Relaxed structures: Fm-3m CaS(100) on R-3m RbErS2(10-11)

8 cells of CaS(100) on 4 of RbErS2(10-11), with [01-1] along [01-1-1]; the film is strained by −1.1% and −3.7% in the plane and +1.0% along its normal. The learned potential PET-MAD placed the film on the substrate, for up to three pairs of terminations. DFT then relaxed up to 6 Å on each side of the interface, with the rest of the substrate held and the rest of the film rigid, and the same atoms of each slab alone.

The interface (56 Ca, 24 Er, 24 Rb and 104 S atoms), relaxed in r2SCAN+rVV10:
208
Lattice="-1.9996 7.6954 0 -13.9975 -7.6954 0 0 0 53.76" pbc="T T F"
Rb -12.023 -2.886 6.634
Rb -6.024 4.809 6.634
S -13.968 -0.581 7.624
S -5.969 -0.581 7.624
S -10.027 -0.642 7.665
S -2.029 -0.642 7.665
Er -14.01 -6.993 8.739
Er -8.011 0.702 8.739
Er -11.987 0.76 8.78
Er -3.989 0.76 8.78
S -12.015 -5.141 9.452
S -9.982 2.494 9.516
S -1.983 2.494 9.516
S -6.016 2.554 9.452
Rb -14.045 -2.698 10.183
Rb -9.95 -2.716 10.209
Rb -6.046 -2.698 10.183
Rb -3.951 4.979 10.209
S -12.008 -0.206 11.236
S -7.987 -0.203 11.226
S -4.01 -0.206 11.236
S -1.988 7.492 11.226
Er -11.999 -6.172 12.073
Er -9.995 1.503 12.083
Er -6 1.523 12.073
Er -1.996 1.503 12.083
S -13.998 -4.569 13.03
S -9.998 -4.569 13.03
S -7.999 3.127 13.03
S -3.999 3.127 13.03
Rb -11.998 -2.078 13.82
Rb -7.999 -2.078 13.82
Rb -3.999 -2.078 13.82
Rb -2 5.617 13.82
S -13.998 0.412 14.61
S -9.998 0.412 14.61
S -5.999 0.412 14.61
S -2 0.412 14.61
Er -13.998 -5.666 15.532
Er -11.998 2.029 15.532
Er -7.999 2.029 15.532
Er -3.999 2.029 15.532
S -11.998 -4.049 16.454
S -7.999 -4.049 16.454
S -5.999 3.646 16.454
S -2 3.646 16.454
Rb -13.998 -1.559 17.244
Rb -9.998 -1.559 17.244
Rb -5.999 -1.559 17.244
Rb -3.999 6.136 17.244
S -13.998 -6.764 18.034
S -11.998 0.931 18.034
S -7.999 0.931 18.034
S -3.999 0.931 18.034
Er -11.998 -5.147 18.956
Er -9.998 2.549 18.956
Er -5.999 2.549 18.956
Er -2 2.549 18.956
S -13.998 -3.529 19.879
S -9.998 -3.529 19.879
S -7.999 4.166 19.879
S -3.999 4.166 19.879
Rb -11.998 -1.039 20.669
Rb -7.999 -1.039 20.669
Rb -3.999 -1.039 20.669
Rb -2 6.656 20.669
S -11.998 -6.245 21.459
S -9.998 1.451 21.459
S -5.999 1.451 21.459
S -2 1.451 21.459
Er -4.009 3.066 22.348
Er -13.988 -4.651 22.367
Er -9.989 -4.65 22.379
Er -8.006 3.061 22.395
S -1.99 4.731 23.225
S -6.011 4.751 23.247
S -11.99 -2.982 23.295
S -8.003 -2.995 23.299
Rb -1.956 -0.477 24.14
Rb -6.081 -0.431 24.195
Rb -14.064 -0.513 24.254
Rb -9.875 -0.495 24.291
S -14.035 -5.718 24.86
S -11.959 1.959 24.881
S -4.023 2.066 24.86
S -7.979 2.068 24.962
Er -2.001 3.756 25.643
Er -12.006 -4.093 25.676
Er -6.011 3.813 25.697
Er -7.967 -3.953 25.774
S -6.003 -2.448 26.726
S -3.975 5.119 26.722
S -10.055 -2.72 26.803
S -13.977 -2.792 26.861
Rb -3.751 -0.007 27.141
Rb -12.048 -0.241 27.243
S -11.473 -5.691 29.625
Ca -13.846 -4.129 29.7
Ca -10.098 -3.202 29.678
Ca -6.36 -2.294 29.652
S -1.283 1.079 29.69
S -9.737 2.98 29.697
S -8.74 -0.792 29.89
S -4.965 0.129 29.94
S -5.982 3.918 29.874
S -12.454 -1.725 30.014
Ca -14.893 -0.382 29.952
Ca -7.362 1.554 29.981
S -2.206 4.911 30.029
Ca -4.547 6.264 29.974
Ca -3.601 2.565 30.064
Ca -11.06 0.649 30.195
Ca -11.492 -5.618 32.714
S -13.843 -4.22 32.708
S -10.098 -3.255 32.703
S -6.349 -2.285 32.71
Ca -8.712 -0.867 32.73
Ca -1.228 1.096 32.714
Ca -9.723 3.052 32.726
Ca -5.996 3.975 32.743
Ca -12.472 -1.819 32.77
S -2.595 -1.319 32.766
S -14.851 -0.329 32.754
Ca -4.988 0.104 32.761
S -11.101 0.634 32.848
S -7.368 1.569 32.769
S -3.607 2.521 32.805
Ca -2.203 4.93 32.789
S -11.476 -5.645 35.613
Ca -13.85 -4.202 35.613
Ca -10.101 -3.24 35.613
Ca -6.352 -2.278 35.613
S -12.476 -1.797 35.613
Ca -2.602 -1.316 35.613
S -8.726 -0.836 35.613
Ca -14.85 -0.355 35.613
S -4.977 0.126 35.613
Ca -11.101 0.607 35.613
S -1.228 1.088 35.613
Ca -7.352 1.569 35.613
Ca -3.602 2.531 35.613
S -9.726 3.012 35.613
S -5.977 3.974 35.613
S -2.228 4.936 35.613
Ca -11.476 -5.645 38.484
S -13.85 -4.202 38.484
S -10.101 -3.24 38.484
S -6.352 -2.278 38.484
Ca -12.476 -1.797 38.484
S -2.602 -1.316 38.484
Ca -8.726 -0.836 38.484
S -14.85 -0.355 38.484
Ca -4.977 0.126 38.484
S -11.101 0.607 38.484
Ca -1.228 1.088 38.484
S -7.352 1.569 38.484
S -3.602 2.531 38.484
Ca -9.726 3.012 38.484
Ca -5.977 3.974 38.484
Ca -2.228 4.936 38.484
S -11.476 -5.645 41.355
Ca -13.85 -4.202 41.355
Ca -10.101 -3.24 41.355
Ca -6.352 -2.278 41.355
S -12.476 -1.797 41.355
Ca -2.602 -1.316 41.355
S -8.726 -0.836 41.355
Ca -14.85 -0.355 41.355
S -4.977 0.126 41.355
Ca -11.101 0.607 41.355
S -1.228 1.088 41.355
Ca -7.352 1.569 41.355
Ca -3.602 2.531 41.355
S -9.726 3.012 41.355
S -5.977 3.974 41.355
S -2.228 4.936 41.355
Ca -11.471 -5.645 44.231
S -13.847 -4.202 44.2
S -10.097 -3.24 44.2
S -6.348 -2.278 44.2
Ca -12.47 -1.797 44.231
S -2.599 -1.316 44.2
Ca -8.721 -0.835 44.231
S -14.847 -0.354 44.2
Ca -4.972 0.126 44.231
S -11.097 0.608 44.2
Ca -1.222 1.088 44.231
S -7.348 1.57 44.2
S -3.599 2.532 44.2
Ca -9.721 3.012 44.231
Ca -5.972 3.974 44.231
Ca -2.222 4.936 44.231
Ca -13.846 -4.205 47.019
Ca -10.097 -3.243 47.019
Ca -6.347 -2.281 47.019
Ca -2.598 -1.319 47.019
Ca -14.846 -0.357 47.019
Ca -11.096 0.604 47.019
Ca -7.347 1.566 47.019
Ca -3.598 2.528 47.019
S -11.471 -5.647 47.105
S -12.471 -1.8 47.105
S -8.722 -0.838 47.105
S -4.973 0.124 47.105
S -1.223 1.086 47.105
S -9.722 3.01 47.105
S -5.972 3.972 47.105
S -2.223 4.934 47.105

The strained slab of Fm-3m CaS(100) alone (56 Ca and 56 S atoms), relaxed in r2SCAN+rVV10:
112
Lattice="-1.9996 7.6954 0 -13.9975 -7.6954 0 0 0 30.24" pbc="T T F"
S -11.473 -5.641 6.5
S -12.473 -1.793 6.5
S -8.723 -0.831 6.5
S -4.974 0.131 6.5
S -1.225 1.093 6.5
S -9.723 3.017 6.5
S -5.974 3.979 6.5
S -2.225 4.941 6.5
Ca -13.848 -4.198 6.595
Ca -10.098 -3.236 6.595
Ca -6.349 -2.274 6.595
Ca -2.6 -1.312 6.595
Ca -14.847 -0.35 6.595
Ca -11.098 0.612 6.596
Ca -7.349 1.574 6.595
Ca -3.6 2.536 6.596
Ca -11.474 -5.639 9.375
S -13.849 -4.196 9.398
S -10.099 -3.234 9.398
S -6.35 -2.273 9.397
Ca -12.474 -1.792 9.375
S -2.601 -1.311 9.397
Ca -8.725 -0.83 9.375
S -14.849 -0.349 9.397
Ca -4.975 0.132 9.375
S -11.099 0.613 9.398
Ca -1.226 1.094 9.375
S -7.35 1.575 9.397
S -3.601 2.537 9.398
Ca -9.725 3.018 9.375
Ca -5.975 3.98 9.376
Ca -2.226 4.942 9.375
S -11.475 -5.637 12.247
Ca -13.85 -4.194 12.247
Ca -10.1 -3.233 12.247
Ca -6.351 -2.271 12.247
S -12.475 -1.79 12.247
Ca -2.602 -1.309 12.247
S -8.726 -0.828 12.247
Ca -14.849 -0.347 12.247
S -4.976 0.134 12.247
Ca -11.1 0.615 12.247
S -1.227 1.096 12.247
Ca -7.351 1.577 12.247
Ca -3.601 2.539 12.247
S -9.725 3.02 12.247
S -5.976 3.982 12.247
S -2.227 4.944 12.247
Ca -11.475 -5.637 15.118
S -13.85 -4.194 15.118
S -10.1 -3.233 15.118
S -6.351 -2.271 15.118
Ca -12.475 -1.79 15.118
S -2.602 -1.309 15.118
Ca -8.726 -0.828 15.118
S -14.849 -0.347 15.118
Ca -4.976 0.134 15.118
S -11.1 0.615 15.118
Ca -1.227 1.096 15.118
S -7.351 1.577 15.118
S -3.601 2.539 15.118
Ca -9.725 3.02 15.118
Ca -5.976 3.982 15.118
Ca -2.227 4.944 15.118
S -11.475 -5.637 17.989
Ca -13.85 -4.194 17.989
Ca -10.1 -3.233 17.989
Ca -6.351 -2.271 17.989
S -12.475 -1.79 17.989
Ca -2.602 -1.309 17.989
S -8.726 -0.828 17.989
Ca -14.849 -0.347 17.989
S -4.976 0.134 17.989
Ca -11.1 0.615 17.989
S -1.227 1.096 17.989
Ca -7.351 1.577 17.989
Ca -3.601 2.539 17.989
S -9.725 3.02 17.989
S -5.976 3.982 17.989
S -2.227 4.944 17.989
S -13.846 -4.194 20.835
S -10.097 -3.232 20.835
S -6.347 -2.27 20.835
S -2.598 -1.308 20.835
S -14.846 -0.346 20.835
S -11.096 0.616 20.835
S -7.347 1.577 20.835
S -3.598 2.539 20.835
Ca -11.47 -5.637 20.866
Ca -12.47 -1.79 20.866
Ca -8.72 -0.828 20.866
Ca -4.971 0.134 20.866
Ca -1.222 1.096 20.866
Ca -9.72 3.02 20.866
Ca -5.971 3.982 20.866
Ca -2.221 4.944 20.866
S -11.47 -5.64 23.739
Ca -13.845 -4.197 23.653
Ca -10.096 -3.235 23.653
Ca -6.346 -2.274 23.653
S -12.47 -1.792 23.739
Ca -2.597 -1.312 23.653
S -8.721 -0.83 23.739
Ca -14.845 -0.35 23.653
S -4.972 0.132 23.739
Ca -11.096 0.612 23.653
S -1.222 1.094 23.739
Ca -7.346 1.574 23.653
Ca -3.597 2.536 23.653
S -9.721 3.018 23.739
S -5.971 3.98 23.739
S -2.222 4.941 23.739
